Relaxed crystal structures

Rb3BiBr6 (Pnma), relaxed in r2SCAN+rVV10:
{"group": "Pnma", "cell": {"a": 13.166, "b": 26.709, "c": 8.397}, "sites": [["Rb", "8d", 0.0102, 0.1578, 0.0752], ["Rb", "8d", 0.1565, 0.1597, 0.5668], ["Rb", "8d", 0.1779, 0.5449, 0.5673], ["Bi", "4a", 0, 0, 0], ["Bi", "4c", 0.3324, 0.25, 0.9949], ["Br", "4c", 0.0305, 0.25, 0.357], ["Br", "4c", 0.1331, 0.25, 0.8571], ["Br", "8d", 0.0707, 0.0484, 0.289], ["Br", "8d", 0.1088, 0.6706, 0.2888], ["Br", "8d", 0.1187, 0.0683, 0.8196], ["Br", "8d", 0.1718, 0.5634, 0.9959], ["Br", "8d", 0.2258, 0.6704, 0.7099]]}

Li3BiBr6 (C2), relaxed in r2SCAN+rVV10:
{"group": "C2", "cell": {"a": 6.862, "b": 11.952, "c": 6.796, "beta": 110.05}, "sites": [["Li", "2a", 0, 0, 0], ["Li", "2a", 0, 0.3388, 0], ["Li", "2b", 0, 0.508, 0.5], ["Bi", "2a", 0, 0.6686, 0], ["Br", "4c", 0.246, 0.498, 0.2563], ["Br", "4c", 0.2392, 0.1628, 0.2496], ["Br", "4c", 0.2406, 0.3456, 0.7597]]}

Bi5Al3Br12 (R-3c), relaxed in r2SCAN+rVV10:
{"group": "R-3c", "cell": {"a": 12.253, "c": 30.923}, "sites": [["Bi", "12c", 0, 0, 0.173], ["Bi", "18e", 0.1536, 0, 0.25], ["Al", "18e", 0.5204, 0, 0.25], ["Br", "36f", 0.0097, 0.4178, 0.189], ["Br", "36f", 0.0541, 0.2153, 0.4066]]}

Bi5Al3Br12 (R-3c), relaxed in r2SCAN:
{"group": "R-3c", "cell": {"a": 12.422, "c": 31.376}, "sites": [["Bi", "12c", 0, 0, 0.1738], ["Bi", "18e", 0.1518, 0, 0.25], ["Al", "18e", 0.5217, 0, 0.25], ["Br", "36f", 0.0107, 0.4202, 0.1901], ["Br", "36f", 0.0526, 0.216, 0.406]]}

Ca4BiBr5 (C2/m), relaxed in r2SCAN+rVV10:
{"group": "C2/m", "cell": {"a": 18.568, "b": 4.354, "c": 8.521, "beta": 106.56}, "sites": [["Ca", "4i", 0.172, 0, 0.1173], ["Ca", "4i", 0.4943, 0, 0.7447], ["Bi", "2a", 0, 0, 0], ["Br", "2c", 0, 0, 0.5], ["Br", "4i", 0.3319, 0, 0.1358], ["Br", "4i", 0.3277, 0, 0.656]]}

Ca4BiBr5 (Cmmm), relaxed in r2SCAN+rVV10:
{"group": "Cmmm", "cell": {"a": 6.079, "b": 18.129, "c": 5.965}, "sites": [["Bi", "2a", 0, 0, 0], ["Ca", "2b", 0.5, 0, 0], ["Ca", "2d", 0, 0, 0.5], ["Ca", "4i", 0, 0.1687, 0], ["Br", "2c", 0.5, 0, 0.5], ["Br", "4i", 0, 0.3293, 0], ["Br", "4j", 0, 0.1641, 0.5]]}

Sr3BiBr3 (Pm-3m), relaxed in r2SCAN+rVV10:
{"group": "Pm-3m", "cell": {"a": 6.433}, "sites": [["Sr", "3c", 0, 0.5, 0.5], ["Bi", "1b", 0.5, 0.5, 0.5], ["Br", "3d", 0.5, 0, 0]]}

Sr3BiBr3 (I4132), relaxed in r2SCAN+rVV10:
{"group": "I4_132", "cell": {"a": 12.876}, "sites": [["Bi", "8a", 0.125, 0.125, 0.125], ["Sr", "24g", 0.125, 0.1268, 0.3768], ["Br", "24h", 0.125, 0.3731, 0.8769]]}

CsBi2Br7 (P-1), relaxed in r2SCAN+rVV10:
{"group": "P-1", "cell": {"a": 7.518, "b": 9.559, "c": 10.575, "alpha": 76.04, "beta": 83.9, "gamma": 76.41}, "sites": [["Cs", "2i", 0.1105, 0.1377, 0.1863], ["Bi", "2i", 0.1928, 0.2946, 0.5593], ["Bi", "2i", 0.3723, 0.6404, 0.1254], ["Br", "2i", -0.0054, 0.7655, 0.1735], ["Br", "2i", 0.1309, 0.6245, 0.5717], ["Br", "2i", 0.2299, 0.0118, 0.5526], ["Br", "2i", 0.2514, 0.4861, 0.9504], ["Br", "2i", 0.3666, 0.8794, 0.9295], ["Br", "2i", 0.3981, 0.3423, 0.3247], ["Br", "2i", 0.461, 0.7919, 0.2992]]}
